Relaxed structures from a DFT study of acetylacetone (enol) adsorbed on bare Cu2O(111)

They can include metastable forms and reference structures, such as a clean host or a free molecule. Learned potentials proposed many of the starting structures, and made any amorphous part.

A slab (C5Cu64H8O34), relaxed in r2SCAN+rVV10 with the first 48 atoms held:
111
Lattice="11.9648 0 0 -5.9824 10.3618 0 0 0 30" pbc="T T F"
O 3.5 1.739 5
O 9.482 1.739 5
O 0.509 6.92 5
O 6.491 6.92 5
Cu -1.04 2.603 5.627
Cu 4.942 2.603 5.627
Cu -4.031 7.784 5.627
Cu 1.951 7.784 5.627
Cu 3.378 0.077 5.687
Cu 9.361 0.077 5.687
Cu 2.124 2.662 5.716
Cu 8.107 2.662 5.716
Cu 0.387 5.258 5.687
Cu 6.369 5.258 5.687
Cu -0.867 7.843 5.716
Cu 5.116 7.843 5.716
O 0.505 3.472 6.111
O 6.487 3.472 6.111
O -2.486 8.653 6.111
O 3.496 8.653 6.111
Cu -2.011 4.684 6.224
Cu 3.971 4.684 6.224
Cu -5.002 9.865 6.224
Cu 0.98 9.865 6.224
O -0.15 0.395 7.472
O 5.833 0.395 7.472
O -3.141 5.576 7.472
O 2.841 5.576 7.472
Cu 0.05 3.676 7.914
Cu 6.032 3.676 7.914
Cu -2.941 8.857 7.914
Cu 3.041 8.857 7.914
Cu 1.334 1.229 8.211
Cu 4.325 1.218 8.158
Cu 7.316 1.229 8.211
Cu 10.307 1.218 8.158
Cu -1.658 6.41 8.211
Cu 1.334 6.399 8.158
Cu 4.325 6.41 8.211
Cu 7.316 6.399 8.158
Cu 2.772 3.872 8.253
Cu 8.754 3.872 8.253
Cu -0.219 9.053 8.253
Cu 5.763 9.053 8.253
O 2.842 2.11 8.836
O 8.824 2.11 8.836
O -0.149 7.291 8.836
O 5.833 7.291 8.836
O 5.71 3.895 9.735
O -3.255 8.923 9.744
O 2.682 9.093 9.723
O -0.186 3.696 9.752
Cu 1.26 4.72 10.304
Cu 7.301 4.673 10.308
Cu -1.767 9.904 10.277
Cu 5.686 2.188 10.446
Cu 4.221 4.787 10.378
Cu -3.17 7.191 10.396
Cu 2.697 7.378 10.422
Cu 4.215 9.856 10.446
Cu 1.207 9.994 10.392
Cu -0.198 1.985 10.463
Cu -1.663 4.544 10.457
Cu -4.737 9.755 10.471
Cu 2.79 1.841 10.658
Cu 8.676 2.143 10.664
Cu -0.225 7.033 10.664
Cu 5.629 7.245 10.662
O 2.716 5.644 11.034
O 5.664 0.453 11.051
O -3.132 5.466 11.058
O 11.736 0.266 11.163
O 2.83 1.466 12.479
O 8.516 2.213 12.499
Cu 2.494 4.442 12.477
O -0.24 6.706 12.498
O 5.407 7.206 12.498
Cu -0.634 9.61 12.474
Cu 7.79 5.446 12.635
Cu 8.42 0.38 12.742
Cu 3.853 8.183 12.713
Cu 10.253 2.749 12.838
Cu 11.285 0.129 12.941
Cu 4.144 2.69 12.905
Cu 6.952 3.105 12.896
Cu -0.039 4.912 12.899
Cu 7.104 7.802 12.914
Cu 1.076 7.934 12.884
Cu -3.121 10.024 12.873
Cu 1.315 2.405 12.95
Cu 5.401 5.42 12.96
Cu -1.8 7.573 12.978
O 2.397 9.046 13.408
O -0.137 3.244 13.588
O 5.418 3.744 13.613
O -3.292 8.373 13.6
O 4.728 10.14 14.666
H 2.806 9.215 15.078
H -4.607 10.011 15.301
H 0.774 1.306 15.396
C 5.306 10.181 15.791
C 0.724 0.321 15.875
O 2.511 9.042 16.021
H 1.092 0.387 16.896
C 3.341 9.248 17.008
C 4.624 9.752 16.952
H 5.15 9.827 17.893
H 2.479 7.796 18.289
C 2.737 8.857 18.315
H 1.805 9.406 18.457
H 3.406 9.048 19.148

A slab (C5Cu64H8O34), relaxed in r2SCAN+rVV10 with the first 48 atoms held:
111
Lattice="11.9648 0 0 -5.9824 10.3618 0 0 0 30" pbc="T T F"
O 3.5 1.739 5
O 9.482 1.739 5
O 0.509 6.92 5
O 6.491 6.92 5
Cu -1.04 2.603 5.627
Cu 4.942 2.603 5.627
Cu -4.031 7.784 5.627
Cu 1.951 7.784 5.627
Cu 3.378 0.077 5.687
Cu 9.361 0.077 5.687
Cu 2.124 2.662 5.716
Cu 8.107 2.662 5.716
Cu 0.387 5.258 5.687
Cu 6.369 5.258 5.687
Cu -0.867 7.843 5.716
Cu 5.116 7.843 5.716
O 0.505 3.472 6.111
O 6.487 3.472 6.111
O -2.486 8.653 6.111
O 3.496 8.653 6.111
Cu -2.011 4.684 6.224
Cu 3.971 4.684 6.224
Cu -5.002 9.865 6.224
Cu 0.98 9.865 6.224
O -0.15 0.395 7.472
O 5.833 0.395 7.472
O -3.141 5.576 7.472
O 2.841 5.576 7.472
Cu 0.05 3.676 7.914
Cu 6.032 3.676 7.914
Cu -2.941 8.857 7.914
Cu 3.041 8.857 7.914
Cu 1.334 1.229 8.211
Cu 4.325 1.218 8.158
Cu 7.316 1.229 8.211
Cu 10.307 1.218 8.158
Cu -1.658 6.41 8.211
Cu 1.334 6.399 8.158
Cu 4.325 6.41 8.211
Cu 7.316 6.399 8.158
Cu 2.772 3.872 8.253
Cu 8.754 3.872 8.253
Cu -0.219 9.053 8.253
Cu 5.763 9.053 8.253
O 2.842 2.11 8.836
O 8.824 2.11 8.836
O -0.149 7.291 8.836
O 5.833 7.291 8.836
O 5.726 3.906 9.74
O -3.309 8.94 9.735
O 2.738 9.111 9.729
O -0.174 3.619 9.758
Cu -1.8 9.912 10.242
Cu 1.261 4.675 10.292
Cu 7.323 4.678 10.304
Cu 5.7 2.19 10.434
Cu -1.639 4.511 10.44
Cu 4.231 4.798 10.371
Cu -3.174 7.2 10.37
Cu 2.722 7.385 10.41
Cu 1.237 10 10.358
Cu -0.19 1.923 10.526
Cu -4.776 9.747 10.544
Cu 4.249 9.87 10.516
Cu 2.817 1.853 10.659
Cu 8.687 2.162 10.66
Cu -0.197 6.995 10.655
Cu 5.63 7.285 10.667
O 5.67 0.438 10.989
O -3.094 5.468 11.026
O 2.705 5.64 11
O 11.733 0.246 11.341
Cu -0.578 9.517 12.352
O 2.908 1.475 12.476
O 8.538 2.235 12.496
Cu 2.537 4.452 12.46
O -0.175 6.617 12.481
O 5.42 7.279 12.513
Cu 7.824 5.495 12.604
Cu 8.49 0.388 12.676
Cu 10.278 2.745 12.828
Cu 1.123 7.88 12.81
Cu 3.878 8.25 12.769
Cu -3.039 10.005 12.763
Cu 1.38 2.397 12.939
Cu 4.203 2.724 12.883
Cu 6.982 3.151 12.874
Cu 0.013 4.839 12.911
Cu -1.734 7.501 12.918
Cu 7.14 7.827 12.897
Cu 5.431 5.489 12.961
Cu 11.227 0.193 13.173
O 2.361 9.066 13.324
O -3.206 8.351 13.493
O -0.1 3.175 13.6
O 5.455 3.804 13.591
C 11.372 0.32 15.202
H 1.997 1.075 15.166
H -0.476 1.402 15.238
H 9.013 1.612 15.305
H 8.026 0.123 15.461
H -3.289 9.815 15.518
C -5.414 9.859 15.524
C 4.13 10.162 15.591
C 1.892 0.154 15.744
O 6.424 8.632 15.72
C 8.917 0.649 15.804
H 4.96 8.512 15.816
O 3.999 8.91 15.887
H 1.95 0.423 16.805
H 8.817 0.82 16.881

A slab (C5Cu64H8O34), relaxed in r2SCAN+rVV10 with the first 48 atoms held:
111
Lattice="11.9648 0 0 -5.9824 10.3618 0 0 0 30" pbc="T T F"
O 3.5 1.739 5
O 9.482 1.739 5
O 0.509 6.92 5
O 6.491 6.92 5
Cu -1.04 2.603 5.627
Cu 4.942 2.603 5.627
Cu -4.031 7.784 5.627
Cu 1.951 7.784 5.627
Cu 3.378 0.077 5.687
Cu 9.361 0.077 5.687
Cu 2.124 2.662 5.716
Cu 8.107 2.662 5.716
Cu 0.387 5.258 5.687
Cu 6.369 5.258 5.687
Cu -0.867 7.843 5.716
Cu 5.116 7.843 5.716
O 0.505 3.472 6.111
O 6.487 3.472 6.111
O -2.486 8.653 6.111
O 3.496 8.653 6.111
Cu -2.011 4.684 6.224
Cu 3.971 4.684 6.224
Cu -5.002 9.865 6.224
Cu 0.98 9.865 6.224
O -0.15 0.395 7.472
O 5.833 0.395 7.472
O -3.141 5.576 7.472
O 2.841 5.576 7.472
Cu 0.05 3.676 7.914
Cu 6.032 3.676 7.914
Cu -2.941 8.857 7.914
Cu 3.041 8.857 7.914
Cu 1.334 1.229 8.211
Cu 4.325 1.218 8.158
Cu 7.316 1.229 8.211
Cu 10.307 1.218 8.158
Cu -1.658 6.41 8.211
Cu 1.334 6.399 8.158
Cu 4.325 6.41 8.211
Cu 7.316 6.399 8.158
Cu 2.772 3.872 8.253
Cu 8.754 3.872 8.253
Cu -0.219 9.053 8.253
Cu 5.763 9.053 8.253
O 2.842 2.11 8.836
O 8.824 2.11 8.836
O -0.149 7.291 8.836
O 5.833 7.291 8.836
O 5.742 3.748 9.748
O -0.225 3.825 9.737
O -3.265 8.943 9.733
O 2.716 9.042 9.734
Cu 1.264 4.748 10.349
Cu 4.263 4.701 10.313
Cu 7.271 4.657 10.287
Cu -4.745 9.911 10.291
Cu 5.714 2.032 10.447
Cu -0.228 2.111 10.439
Cu -3.213 7.222 10.418
Cu 2.763 7.324 10.434
Cu -1.763 9.759 10.45
Cu 4.211 9.923 10.383
Cu -1.714 4.652 10.465
Cu 1.22 9.868 10.466
Cu 2.748 1.811 10.663
Cu 8.741 2.069 10.667
Cu 5.673 7.016 10.665
Cu -0.183 7.178 10.664
O 2.788 5.579 11.027
O 11.709 0.38 11.061
O 8.737 5.503 11.093
O 5.666 0.316 11.154
Cu 2.855 4.259 12.377
Cu 5.967 9.392 12.366
O 2.627 1.33 12.468
O 8.686 2.055 12.512
O 5.485 6.56 12.48
O -0.153 7.065 12.498
Cu 8.785 0.224 12.742
Cu 7.926 4.88 12.688
Cu 1.401 8.039 12.707
Cu 1.253 2.508 12.835
Cu -1.667 2.921 12.767
Cu -0.048 5.24 12.765
Cu -1.85 7.719 12.81
Cu -3.524 9.881 12.841
Cu 5.969 0.019 12.942
Cu 4.189 7.804 12.871
Cu 4.094 2.297 13.032
Cu 5.466 4.804 13.049
Cu 7.062 7.368 13
Cu 7.042 2.654 13.069
O -0.093 3.552 13.396
O 2.857 8.893 13.412
O -3.424 8.217 13.562
O 5.472 3.16 13.809
O 0.501 9.96 14.668
H 2.456 9.019 15.063
H -2.152 9.534 15.244
H 4.304 0.866 15.386
C -0.122 9.843 15.764
C -1.557 10.239 15.84
O 2.729 8.831 16.011
C 0.54 9.334 16.904
H -1.938 10.249 16.859
C 1.849 8.903 16.973
H -0.026 9.289 17.823
H 2.764 7.413 18.171
C 2.425 8.446 18.27
H 3.307 9.046 18.502
H 1.71 8.519 19.084

A slab (C5Cu64H8O34), relaxed in r2SCAN+rVV10 with the first 48 atoms held:
111
Lattice="11.9648 0 0 -5.9824 10.3618 0 0 0 30" pbc="T T F"
O 3.5 1.739 5
O 9.482 1.739 5
O 0.509 6.92 5
O 6.491 6.92 5
Cu -1.04 2.603 5.627
Cu 4.942 2.603 5.627
Cu -4.031 7.784 5.627
Cu 1.951 7.784 5.627
Cu 3.378 0.077 5.687
Cu 9.361 0.077 5.687
Cu 2.124 2.662 5.716
Cu 8.107 2.662 5.716
Cu 0.387 5.258 5.687
Cu 6.369 5.258 5.687
Cu -0.867 7.843 5.716
Cu 5.116 7.843 5.716
O 0.505 3.472 6.111
O 6.487 3.472 6.111
O -2.486 8.653 6.111
O 3.496 8.653 6.111
Cu -2.011 4.684 6.224
Cu 3.971 4.684 6.224
Cu -5.002 9.865 6.224
Cu 0.98 9.865 6.224
O -0.15 0.395 7.472
O 5.833 0.395 7.472
O -3.141 5.576 7.472
O 2.841 5.576 7.472
Cu 0.05 3.676 7.914
Cu 6.032 3.676 7.914
Cu -2.941 8.857 7.914
Cu 3.041 8.857 7.914
Cu 1.334 1.229 8.211
Cu 4.325 1.218 8.158
Cu 7.316 1.229 8.211
Cu 10.307 1.218 8.158
Cu -1.658 6.41 8.211
Cu 1.334 6.399 8.158
Cu 4.325 6.41 8.211
Cu 7.316 6.399 8.158
Cu 2.772 3.872 8.253
Cu 8.754 3.872 8.253
Cu -0.219 9.053 8.253
Cu 5.763 9.053 8.253
O 2.842 2.11 8.836
O 8.824 2.11 8.836
O -0.149 7.291 8.836
O 5.833 7.291 8.836
O 5.722 3.704 9.742
O -0.254 3.836 9.738
O -3.232 8.982 9.741
O 2.745 8.98 9.737
Cu 4.246 4.676 10.293
Cu 7.225 4.665 10.266
Cu -4.716 9.906 10.343
Cu 4.244 9.905 10.319
Cu -0.234 2.116 10.425
Cu -1.742 4.707 10.419
Cu 1.252 4.694 10.411
Cu -3.237 7.258 10.429
Cu 2.773 7.264 10.438
Cu 5.75 1.99 10.457
Cu -1.718 9.786 10.464
Cu 1.257 9.784 10.49
Cu 2.747 1.906 10.667
Cu 8.777 1.885 10.666
Cu 5.765 6.947 10.657
Cu -0.184 7.186 10.661
O 11.727 0.381 11.042
O 2.777 5.532 11.066
O 8.686 5.527 11.061
O 5.755 0.282 11.194
Cu 5.704 9.364 12.346
O 5.743 6.386 12.447
O 8.82 1.541 12.494
O 2.608 1.591 12.495
Cu 3.104 4.322 12.478
Cu 8.339 4.296 12.452
O -0.216 7.095 12.492
Cu -1.886 7.849 12.717
Cu 1.176 2.711 12.802
Cu 10.24 2.681 12.807
Cu -0.245 5.274 12.762
Cu 1.423 7.872 12.807
Cu -3.528 10.134 12.8
Cu 3.05 10.097 12.836
Cu 4.34 7.472 12.945
Cu 7.136 7.487 12.935
Cu 7.227 2.283 13.035
Cu 5.731 4.611 12.977
Cu -0.551 10.214 12.957
Cu 4.208 2.303 13.063
O -0.283 3.591 13.39
O -3.421 8.458 13.505
O 2.967 8.445 13.562
O 5.729 2.974 13.764
O -1.093 9.732 14.664
H -3.029 8.628 15.103
H 1.579 9.562 15.24
H 6.931 0.839 15.406
C -0.471 9.676 15.767
C 0.922 10.198 15.847
O -3.255 8.451 16.07
C -1.088 9.125 16.911
H 1.303 10.232 16.865
C -2.361 8.599 17.008
H -0.512 9.133 17.825
H -3.135 7.062 18.245
C -2.876 8.12 18.324
H -3.798 8.654 18.564
H -2.154 8.26 19.123

A slab (C5Cu64H8O34), relaxed in r2SCAN+rVV10 with the first 48 atoms held:
111
Lattice="11.9648 0 0 -5.9824 10.3618 0 0 0 30" pbc="T T F"
O 3.5 1.739 5
O 9.482 1.739 5
O 0.509 6.92 5
O 6.491 6.92 5
Cu -1.04 2.603 5.627
Cu 4.942 2.603 5.627
Cu -4.031 7.784 5.627
Cu 1.951 7.784 5.627
Cu 3.378 0.077 5.687
Cu 9.361 0.077 5.687
Cu 2.124 2.662 5.716
Cu 8.107 2.662 5.716
Cu 0.387 5.258 5.687
Cu 6.369 5.258 5.687
Cu -0.867 7.843 5.716
Cu 5.116 7.843 5.716
O 0.505 3.472 6.111
O 6.487 3.472 6.111
O -2.486 8.653 6.111
O 3.496 8.653 6.111
Cu -2.011 4.684 6.224
Cu 3.971 4.684 6.224
Cu -5.002 9.865 6.224
Cu 0.98 9.865 6.224
O -0.15 0.395 7.472
O 5.833 0.395 7.472
O -3.141 5.576 7.472
O 2.841 5.576 7.472
Cu 0.05 3.676 7.914
Cu 6.032 3.676 7.914
Cu -2.941 8.857 7.914
Cu 3.041 8.857 7.914
Cu 1.334 1.229 8.211
Cu 4.325 1.218 8.158
Cu 7.316 1.229 8.211
Cu 10.307 1.218 8.158
Cu -1.658 6.41 8.211
Cu 1.334 6.399 8.158
Cu 4.325 6.41 8.211
Cu 7.316 6.399 8.158
Cu 2.772 3.872 8.253
Cu 8.754 3.872 8.253
Cu -0.219 9.053 8.253
Cu 5.763 9.053 8.253
O 2.842 2.11 8.836
O 8.824 2.11 8.836
O -0.149 7.291 8.836
O 5.833 7.291 8.836
O 5.731 3.913 9.738
O -3.29 8.933 9.742
O 2.727 9.089 9.73
O -0.174 3.633 9.757
Cu 1.253 4.689 10.3
Cu 7.328 4.681 10.306
Cu -1.781 9.895 10.26
Cu 5.714 2.194 10.428
Cu 4.236 4.807 10.361
Cu -3.162 7.196 10.384
Cu 2.713 7.376 10.439
Cu 1.24 9.988 10.37
Cu -0.195 1.931 10.495
Cu -1.638 4.496 10.472
Cu -4.758 9.754 10.527
Cu 4.24 9.854 10.496
Cu 2.86 1.864 10.672
Cu 8.634 2.126 10.655
Cu -0.181 7.03 10.657
Cu 5.616 7.274 10.661
O 5.679 0.442 10.984
O -3.09 5.462 11.041
O 2.704 5.627 11.018
O 11.73 0.252 11.28
Cu 2.608 4.313 12.365
Cu -0.535 9.575 12.407
O 3.043 1.419 12.474
O 8.503 2.195 12.49
O -0.16 6.665 12.479
O 5.399 7.271 12.499
Cu 10.277 2.737 12.614
Cu 7.816 5.484 12.612
Cu 8.445 0.359 12.763
Cu 0.046 4.888 12.845
Cu 3.859 8.241 12.805
Cu 6.983 3.142 12.907
Cu -1.728 7.531 12.921
Cu 7.124 7.825 12.859
Cu 1.13 7.909 12.884
Cu -2.989 9.981 12.871
Cu 4.281 2.685 12.954
Cu 5.435 5.49 12.974
Cu 11.174 0.156 13.084
Cu 1.547 2.296 13.106
O -0.053 3.165 13.485
O -3.235 8.31 13.515
O 2.376 9.05 13.463
O 5.483 3.825 13.649
H -0.34 2.949 14.465
O 1.404 1.165 15.007
C 11.185 0.174 15.071
C 0.67 0.209 15.304
H 4.747 9.594 15.375
H 8.592 0.07 15.538
C 10.367 1.308 15.479
O -1.216 2.495 15.523
H 8.311 1.834 15.717
H 6.793 8.447 15.668
H -3.65 9.348 15.886
C 8.974 1.002 15.955
C -4.728 9.382 16.015
H 9.005 0.905 17.045
H -4.968 9.478 17.08

The free adsorbate (C5H8O2), relaxed in r2SCAN+rVV10:
15
C5H8O2
C 2.187 0.973 -0.954
C 0.779 0.456 -0.915
O 0.136 0.377 -1.989
C 0.203 0.044 0.324
C -1.079 -0.455 0.341
C -1.778 -0.916 1.568
O -1.781 -0.554 -0.762
H 2.551 1.263 0.03
H 2.247 1.815 -1.643
H 2.836 0.186 -1.346
H 0.764 0.12 1.243
H -2.064 -1.963 1.453
H -1.153 -0.805 2.451
H -2.7 -0.346 1.699
H -1.148 -0.195 -1.499

A slab (C5Cu64H8O34), relaxed in r2SCAN+rVV10 with the first 48 atoms held:
111
Lattice="11.9648 0 0 -5.9824 10.3618 0 0 0 30" pbc="T T F"
O 3.5 1.739 5
O 9.482 1.739 5
O 0.509 6.92 5
O 6.491 6.92 5
Cu -1.04 2.603 5.627
Cu 4.942 2.603 5.627
Cu -4.031 7.784 5.627
Cu 1.951 7.784 5.627
Cu 3.378 0.077 5.687
Cu 9.361 0.077 5.687
Cu 2.124 2.662 5.716
Cu 8.107 2.662 5.716
Cu 0.387 5.258 5.687
Cu 6.369 5.258 5.687
Cu -0.867 7.843 5.716
Cu 5.116 7.843 5.716
O 0.505 3.472 6.111
O 6.487 3.472 6.111
O -2.486 8.653 6.111
O 3.496 8.653 6.111
Cu -2.011 4.684 6.224
Cu 3.971 4.684 6.224
Cu -5.002 9.865 6.224
Cu 0.98 9.865 6.224
O -0.15 0.395 7.472
O 5.833 0.395 7.472
O -3.141 5.576 7.472
O 2.841 5.576 7.472
Cu 0.05 3.676 7.914
Cu 6.032 3.676 7.914
Cu -2.941 8.857 7.914
Cu 3.041 8.857 7.914
Cu 1.334 1.229 8.211
Cu 4.325 1.218 8.158
Cu 7.316 1.229 8.211
Cu 10.307 1.218 8.158
Cu -1.658 6.41 8.211
Cu 1.334 6.399 8.158
Cu 4.325 6.41 8.211
Cu 7.316 6.399 8.158
Cu 2.772 3.872 8.253
Cu 8.754 3.872 8.253
Cu -0.219 9.053 8.253
Cu 5.763 9.053 8.253
O 2.842 2.11 8.836
O 8.824 2.11 8.836
O -0.149 7.291 8.836
O 5.833 7.291 8.836
O 5.712 3.897 9.735
O -3.25 8.924 9.745
O 2.681 9.092 9.723
O -0.186 3.696 9.752
Cu 1.261 4.719 10.304
Cu 7.303 4.675 10.309
Cu -1.764 9.906 10.278
Cu 5.689 2.19 10.447
Cu 4.223 4.787 10.378
Cu -3.168 7.192 10.396
Cu 2.698 7.378 10.423
Cu 4.214 9.854 10.444
Cu 1.207 9.995 10.393
Cu -0.198 1.985 10.461
Cu -1.663 4.545 10.458
Cu -4.733 9.754 10.468
Cu 2.791 1.841 10.658
Cu 8.676 2.142 10.664
Cu -0.221 7.034 10.664
Cu 5.632 7.243 10.662
O 2.717 5.643 11.034
O 5.667 0.456 11.053
O -3.131 5.467 11.06
O 11.737 0.264 11.156
O 2.83 1.464 12.479
O 8.517 2.209 12.499
Cu 2.498 4.44 12.476
O -0.231 6.707 12.498
O 5.414 7.204 12.498
Cu -0.628 9.608 12.473
Cu 7.794 5.44 12.638
Cu 8.426 0.377 12.745
Cu 3.861 8.18 12.715
Cu 10.254 2.748 12.837
Cu 11.293 0.127 12.935
Cu 1.316 2.405 12.948
Cu 4.144 2.688 12.906
Cu 6.954 3.101 12.896
Cu -0.035 4.913 12.899
Cu 7.111 7.8 12.915
Cu 1.085 7.934 12.886
Cu -3.116 10.021 12.873
Cu 5.405 5.418 12.96
Cu -1.793 7.571 12.98
O 2.407 9.043 13.414
O -0.136 3.245 13.586
O 5.419 3.74 13.613
O -3.286 8.371 13.601
O 4.743 10.147 14.663
H 2.822 9.229 15.087
H -4.601 10.081 15.28
H 0.761 1.367 15.401
C 5.315 10.222 15.79
C 0.728 0.376 15.868
O 2.527 9.072 16.031
H 1.102 0.435 16.887
C 3.349 9.309 17.018
C 4.629 9.82 16.957
H 5.148 9.925 17.899
H 2.462 7.894 18.324
C 2.738 8.951 18.331
H 1.815 9.518 18.463
H 3.41 9.148 19.161

A slab (C5Cu64H8O34), relaxed in r2SCAN+rVV10 with the first 48 atoms held:
111
Lattice="11.9648 0 0 -5.9824 10.3618 0 0 0 30" pbc="T T F"
O 3.5 1.739 5
O 9.482 1.739 5
O 0.509 6.92 5
O 6.491 6.92 5
Cu -1.04 2.603 5.627
Cu 4.942 2.603 5.627
Cu -4.031 7.784 5.627
Cu 1.951 7.784 5.627
Cu 3.378 0.077 5.687
Cu 9.361 0.077 5.687
Cu 2.124 2.662 5.716
Cu 8.107 2.662 5.716
Cu 0.387 5.258 5.687
Cu 6.369 5.258 5.687
Cu -0.867 7.843 5.716
Cu 5.116 7.843 5.716
O 0.505 3.472 6.111
O 6.487 3.472 6.111
O -2.486 8.653 6.111
O 3.496 8.653 6.111
Cu -2.011 4.684 6.224
Cu 3.971 4.684 6.224
Cu -5.002 9.865 6.224
Cu 0.98 9.865 6.224
O -0.15 0.395 7.472
O 5.833 0.395 7.472
O -3.141 5.576 7.472
O 2.841 5.576 7.472
Cu 0.05 3.676 7.914
Cu 6.032 3.676 7.914
Cu -2.941 8.857 7.914
Cu 3.041 8.857 7.914
Cu 1.334 1.229 8.211
Cu 4.325 1.218 8.158
Cu 7.316 1.229 8.211
Cu 10.307 1.218 8.158
Cu -1.658 6.41 8.211
Cu 1.334 6.399 8.158
Cu 4.325 6.41 8.211
Cu 7.316 6.399 8.158
Cu 2.772 3.872 8.253
Cu 8.754 3.872 8.253
Cu -0.219 9.053 8.253
Cu 5.763 9.053 8.253
O 2.842 2.11 8.836
O 8.824 2.11 8.836
O -0.149 7.291 8.836
O 5.833 7.291 8.836
O -0.269 3.749 9.744
O 5.669 3.893 9.723
O 2.739 9.086 9.737
O -3.17 8.865 9.753
Cu 1.22 4.722 10.286
Cu -1.72 9.884 10.309
Cu 4.328 9.867 10.305
Cu -0.18 2.017 10.395
Cu 5.701 2.184 10.435
Cu -1.762 4.588 10.445
Cu 4.201 4.812 10.384
Cu 2.71 7.377 10.44
Cu 1.242 9.962 10.382
Cu 7.183 4.656 10.474
Cu -3.203 7.158 10.475
Cu -4.643 9.72 10.457
Cu 2.806 1.846 10.666
Cu 8.616 2.045 10.658
Cu -0.175 7.042 10.661
Cu 5.693 7.292 10.665
O 5.716 0.446 11.04
O 2.674 5.64 11.033
O -0.121 0.293 11.058
O 8.717 5.435 11.166
Cu 2.456 4.403 12.446
O 2.823 1.498 12.499
O 8.432 1.984 12.496
O -0.106 6.654 12.479
O 5.537 7.339 12.501
Cu -0.458 9.598 12.477
Cu 10.829 0.182 12.649
Cu 10.154 2.562 12.848
Cu 6.917 3.001 12.775
Cu -0.065 4.835 12.822
Cu 5.433 5.51 12.764
Cu 7.263 7.934 12.791
Cu 4.145 2.725 12.883
Cu 9.006 5.089 12.944
Cu 1.202 7.867 12.931
Cu 3.989 8.237 12.931
Cu -2.99 10.06 12.895
Cu 8.438 0.208 12.986
Cu 1.27 2.373 12.975
Cu -1.642 7.561 12.959
O 5.45 3.833 13.433
O -0.247 3.171 13.552
O -3.121 8.383 13.56
O 2.475 8.903 13.664
O -2.505 4.671 14.693
H 6.833 5.091 15.137
H 7.727 6.611 15.191
H -0.846 3.575 15.293
C 7.56 5.667 15.725
C 8.84 4.915 15.774
O -0.593 3.374 16.228
H 7.149 5.868 16.712
C 9.373 4.467 17.005
C -1.419 3.765 17.166
H 8.818 4.699 17.902
C -0.945 3.356 18.517
H -0.854 2.269 18.554
H 0.055 3.762 18.687
H -1.615 3.694 19.302

A slab (C5Cu64H8O34), relaxed in r2SCAN+rVV10 with the first 48 atoms held:
111
Lattice="11.9648 0 0 -5.9824 10.3618 0 0 0 30" pbc="T T F"
O 3.5 1.739 5
O 9.482 1.739 5
O 0.509 6.92 5
O 6.491 6.92 5
Cu -1.04 2.603 5.627
Cu 4.942 2.603 5.627
Cu -4.031 7.784 5.627
Cu 1.951 7.784 5.627
Cu 3.378 0.077 5.687
Cu 9.361 0.077 5.687
Cu 2.124 2.662 5.716
Cu 8.107 2.662 5.716
Cu 0.387 5.258 5.687
Cu 6.369 5.258 5.687
Cu -0.867 7.843 5.716
Cu 5.116 7.843 5.716
O 0.505 3.472 6.111
O 6.487 3.472 6.111
O -2.486 8.653 6.111
O 3.496 8.653 6.111
Cu -2.011 4.684 6.224
Cu 3.971 4.684 6.224
Cu -5.002 9.865 6.224
Cu 0.98 9.865 6.224
O -0.15 0.395 7.472
O 5.833 0.395 7.472
O -3.141 5.576 7.472
O 2.841 5.576 7.472
Cu 0.05 3.676 7.914
Cu 6.032 3.676 7.914
Cu -2.941 8.857 7.914
Cu 3.041 8.857 7.914
Cu 1.334 1.229 8.211
Cu 4.325 1.218 8.158
Cu 7.316 1.229 8.211
Cu 10.307 1.218 8.158
Cu -1.658 6.41 8.211
Cu 1.334 6.399 8.158
Cu 4.325 6.41 8.211
Cu 7.316 6.399 8.158
Cu 2.772 3.872 8.253
Cu 8.754 3.872 8.253
Cu -0.219 9.053 8.253
Cu 5.763 9.053 8.253
O 2.842 2.11 8.836
O 8.824 2.11 8.836
O -0.149 7.291 8.836
O 5.833 7.291 8.836
O 5.611 3.817 9.724
O 2.591 9.194 9.696
O -0.191 3.811 9.756
O -3.165 8.983 9.75
Cu 7.211 4.631 10.232
Cu 1.283 4.808 10.303
Cu -3.143 7.227 10.348
Cu 4.216 9.901 10.265
Cu -0.165 2.062 10.365
Cu -1.701 4.638 10.433
Cu 4.183 4.811 10.374
Cu 2.628 7.494 10.423
Cu -4.675 9.824 10.417
Cu 5.594 2.148 10.548
Cu -1.731 9.889 10.525
Cu 1.118 10.017 10.491
Cu 2.712 1.972 10.668
Cu 8.571 2.271 10.655
Cu -0.212 7.185 10.662
Cu 5.537 7.445 10.653
O 11.745 0.317 10.988
O 8.722 5.483 10.972
O 2.734 5.763 11.034
O 5.646 0.467 11.336
Cu 7.468 5.922 12.317
Cu 10.603 0.783 12.418
O 2.573 1.859 12.515
O 8.234 2.594 12.459
O -0.251 7.069 12.501
O 5.171 7.718 12.464
Cu 2.217 4.844 12.61
Cu -1.871 7.96 12.671
Cu 2.641 0.037 12.771
Cu 6.668 3.545 12.751
Cu 6.913 8.209 12.804
Cu 1.061 8.325 12.816
Cu 8.26 0.809 12.924
Cu 3.898 3.085 12.897
Cu 9.964 3.086 12.873
Cu -0.235 5.264 12.878
Cu 5.154 5.928 12.913
Cu 3.718 8.764 12.883
Cu 1.026 2.764 12.954
Cu 5.315 0.057 13.165
O -3.403 8.676 13.32
O 5.157 4.229 13.493
O -0.433 3.611 13.581
O 2.22 9.497 13.578
C 5.495 0.126 15.195
H 7.445 1.994 15.151
H 0.509 10.049 15.229
H -0.551 7.797 15.303
C 5.365 1.544 15.513
H 6.388 3.408 15.504
H -2.335 7.693 15.453
C -1.567 9.659 15.587
O 4.239 2.049 15.708
C 6.595 2.363 15.729
H 3.404 0.843 15.81
C -1.434 8.199 15.8
O -2.716 10.173 15.884
H 6.859 2.281 16.79
H -1.34 8.026 16.877
